Relaxed structures: Fm-3m YSe(100) on Fm-3m Al(100)

1 cell of YSe(100) on 2 of Al(100), with [01-1] along [001]; the film is strained by −2.0% and −2.0% in the plane and +0.5% along its normal. The learned potential PET-MAD placed the film on the substrate, for up to three pairs of terminations. DFT then relaxed up to 6 Å on each side of the interface, with the rest of the substrate held and the rest of the film rigid, and the same atoms of each slab alone.

The interface (12 Al, 5 Se and 5 Y atoms), relaxed in r2SCAN+rVV10:
22
Lattice="2.8127 2.8127 0 -2.8127 2.8127 0 0 0 38.4" pbc="T T F"
Al -1.409 4.216 6.661
Al 1.404 4.216 6.661
Al -0.002 2.811 8.691
Al 2.81 2.811 8.691
Al 1.406 1.406 10.704
Al 1.406 4.219 10.704
Al 0 0.002 12.782
Al 0 2.815 12.782
Al -1.407 1.41 14.77
Al 1.406 1.41 14.789
Al 0 0.005 16.772
Al 0 2.818 16.772
Y -1.407 1.413 19.267
Se 1.406 1.413 20.079
Se -1.407 1.415 22.776
Y 1.406 1.415 22.892
Y -1.407 1.415 25.742
Se 1.406 1.415 25.742
Se -1.41 1.414 28.535
Y 1.404 1.413 28.718
Y -1.411 1.418 31.269
Se 1.401 1.417 31.714

The strained slab of Fm-3m YSe(100) alone (5 Se and 5 Y atoms), relaxed in r2SCAN+rVV10:
10
Lattice="2.8127 2.8127 0 -2.8127 2.8127 0 0 0 25.6" pbc="T T F"
Se 1.409 1.42 6.787
Y -1.403 1.42 7.294
Y 1.411 1.418 9.806
Se -1.402 1.418 10.019
Y -1.401 1.419 12.807
Se 1.412 1.419 12.807
Se -1.404 1.418 15.6
Y 1.41 1.417 15.782
Y -1.405 1.422 18.334
Se 1.407 1.421 18.779
